Relaxed structures: Fm-3m Cu(110) on P6/mmm TaB2(10-11)

6 cells of Cu(110) on 4 of TaB2(10-11), with [1-1-1] along [1-210]; the film is strained by −0.3% and −2.7% in the plane and +1.6% along its normal. The learned potential PET-MAD placed the film on the substrate, for up to three pairs of terminations. DFT then relaxed up to 6 Å on each side of the interface, with the rest of the substrate held and the rest of the film rigid, and the same atoms of each slab alone.

The interface (B48Cu60Ta24), relaxed in r2SCAN+rVV10:
132
Lattice="-6.1639 0 0 0 -8.5047 0 0 0 38.4" pbc="T T F"
B -6.162 -6.666 7.204
B -3.08 -6.666 7.204
B -4.621 -2.414 7.204
B -1.539 -2.414 7.204
B -4.622 -6.013 7.48
B -1.54 -6.013 7.48
B -6.163 -1.761 7.48
B -3.081 -1.761 7.48
Ta -4.622 -8.447 7.61
Ta -1.54 -8.447 7.61
Ta -6.163 -4.194 7.61
Ta -3.081 -4.194 7.61
B -4.622 -4.918 9.246
B -1.54 -4.918 9.246
B -6.163 -0.666 9.246
B -3.081 -0.666 9.246
Ta -6.162 -6.734 9.601
Ta -3.08 -6.734 9.601
Ta -4.622 -2.481 9.601
Ta -1.54 -2.481 9.601
B -3.082 -4.327 9.925
B 0 -4.327 9.925
B -4.623 -0.075 9.925
B -1.541 -0.075 9.925
B -4.623 -7.432 11.316
B -1.541 -7.432 11.316
B -3.082 -3.18 11.316
B 0 -3.18 11.316
Ta -4.623 -5.023 11.658
Ta -1.541 -5.023 11.658
Ta -3.082 -0.771 11.658
Ta 0 -0.771 11.658
B -3.082 -6.873 12.007
B 0 -6.873 12.007
B -4.623 -2.62 12.007
B -1.541 -2.62 12.007
B -3.082 -5.756 13.392
B 0 -5.756 13.392
B -4.623 -1.504 13.392
B -1.541 -1.504 13.392
Ta -4.623 -7.586 13.728
Ta -1.54 -7.599 13.726
Ta -3.083 -3.338 13.727
Ta 0 -3.335 13.727
B -4.623 -5.187 14.085
B -1.544 -5.194 14.092
B -3.084 -0.936 14.085
B 0 -0.935 14.085
B -6.162 -8.291 15.477
B -3.086 -8.292 15.483
B -4.623 -4.043 15.476
B -1.543 -4.041 15.48
Ta -3.084 -5.895 15.811
Ta -0.003 -5.891 15.793
Ta -4.621 -1.636 15.799
Ta -1.542 -1.625 15.797
B -4.618 -7.719 16.173
B -1.547 -7.72 16.154
B -3.078 -3.473 16.162
B -0.006 -3.475 16.162
B -1.549 -6.576 17.563
B -3.088 -2.325 17.587
B -0.011 -2.329 17.556
B -4.616 -6.604 17.663
Ta -3.084 -8.424 17.845
Ta -0.008 -8.397 17.815
Ta -4.611 -4.163 17.809
Ta -1.552 -4.205 17.836
B -6.146 -6.022 18.187
B -4.639 -1.774 18.232
B -1.559 -1.715 18.214
B -3.098 -6.038 18.34
Cu -0.321 -2.61 19.596
Cu -1.392 -6.554 19.661
Cu -2.949 -2.613 19.67
Cu -5.7 -5.074 19.982
Cu -4.883 -0.772 20.005
Cu -1.267 -0.442 20.235
Cu -3.448 -7.405 20.314
Cu -3.336 -4.964 20.252
Cu -5.739 -7.274 21.171
Cu -1.295 -4.202 21.158
Cu -4.963 -2.997 21.243
Cu -3.125 -1.196 21.541
Cu -1.56 -6.372 22.23
Cu -1.127 -2.184 22.341
Cu -5.333 -5.121 22.394
Cu -3.176 -3.6 22.544
Cu -5.418 -0.787 22.455
Cu -3.587 -7.676 22.617
Cu -1.422 -0.034 23.555
Cu -5.597 -7.121 23.743
Cu -1.218 -4.369 23.709
Cu -5.368 -2.95 23.725
Cu -3.392 -5.659 23.794
Cu -3.394 -1.467 23.843
Cu -1.312 -2.188 24.939
Cu -3.428 -7.838 25.041
Cu -1.38 -6.455 24.988
Cu -5.439 -5.031 25.031
Cu -3.355 -3.599 25.045
Cu -5.493 -0.761 24.978
Cu -5.457 -7.148 26.281
Cu -3.402 -5.73 26.281
Cu -1.348 -4.313 26.281
Cu -5.457 -2.895 26.281
Cu -3.402 -1.478 26.281
Cu -1.348 -0.061 26.281
Cu -3.403 -7.856 27.538
Cu -1.348 -6.439 27.538
Cu -5.457 -5.021 27.538
Cu -3.403 -3.604 27.538
Cu -1.348 -2.186 27.538
Cu -5.457 -0.769 27.538
Cu -5.453 -7.145 28.796
Cu -3.399 -5.728 28.796
Cu -1.344 -4.31 28.796
Cu -5.453 -2.893 28.796
Cu -3.399 -1.476 28.796
Cu -1.344 -0.058 28.796
Cu -3.401 -7.855 30.099
Cu -1.346 -6.438 30.099
Cu -5.455 -5.02 30.099
Cu -3.401 -3.603 30.099
Cu -1.346 -2.186 30.099
Cu -5.455 -0.768 30.099
Cu -5.457 -7.147 31.27
Cu -3.402 -5.729 31.27
Cu -1.348 -4.312 31.27
Cu -5.457 -2.894 31.27
Cu -3.402 -1.477 31.27
Cu -1.348 -0.06 31.27

The strained slab of Fm-3m Cu(110) alone (Cu60), relaxed in r2SCAN+rVV10:
60
Lattice="-6.1639 0 0 0 -8.5047 0 0 0 25.6" pbc="T T F"
Cu -3.419 -7.869 7.13
Cu -1.364 -6.452 7.131
Cu -5.473 -5.035 7.13
Cu -3.418 -3.618 7.13
Cu -1.364 -2.2 7.131
Cu -5.474 -0.782 7.131
Cu -5.473 -7.161 8.3
Cu -3.419 -5.744 8.3
Cu -1.363 -4.326 8.3
Cu -5.473 -2.909 8.3
Cu -3.419 -1.491 8.3
Cu -1.364 -0.073 8.3
Cu -3.419 -7.87 9.627
Cu -1.364 -6.452 9.627
Cu -5.473 -5.035 9.627
Cu -3.418 -3.617 9.627
Cu -1.364 -2.2 9.627
Cu -5.473 -0.782 9.627
Cu -5.473 -7.161 10.889
Cu -3.419 -5.744 10.889
Cu -1.364 -4.326 10.889
Cu -5.473 -2.909 10.889
Cu -3.419 -1.491 10.889
Cu -1.364 -0.074 10.889
Cu -3.419 -7.87 12.165
Cu -1.364 -6.453 12.165
Cu -5.473 -5.035 12.165
Cu -3.419 -3.618 12.165
Cu -1.364 -2.2 12.165
Cu -5.473 -0.783 12.165
Cu -5.473 -7.162 13.433
Cu -3.419 -5.744 13.433
Cu -1.364 -4.327 13.433
Cu -5.473 -2.909 13.433
Cu -3.419 -1.492 13.433
Cu -1.364 -0.074 13.433
Cu -3.419 -7.87 14.69
Cu -1.365 -6.453 14.69
Cu -5.474 -5.035 14.69
Cu -3.419 -3.618 14.69
Cu -1.365 -2.2 14.69
Cu -5.474 -0.783 14.69
Cu -5.47 -7.159 15.948
Cu -3.415 -5.742 15.948
Cu -1.361 -4.324 15.948
Cu -5.47 -2.907 15.948
Cu -3.415 -1.489 15.948
Cu -1.361 -0.072 15.948
Cu -3.417 -7.869 17.251
Cu -1.363 -6.452 17.251
Cu -5.472 -5.034 17.251
Cu -3.417 -3.617 17.251
Cu -1.363 -2.199 17.251
Cu -5.472 -0.782 17.251
Cu -5.473 -7.161 18.422
Cu -3.419 -5.743 18.422
Cu -1.364 -4.326 18.422
Cu -5.473 -2.908 18.422
Cu -3.419 -1.491 18.422
Cu -1.364 -0.073 18.422
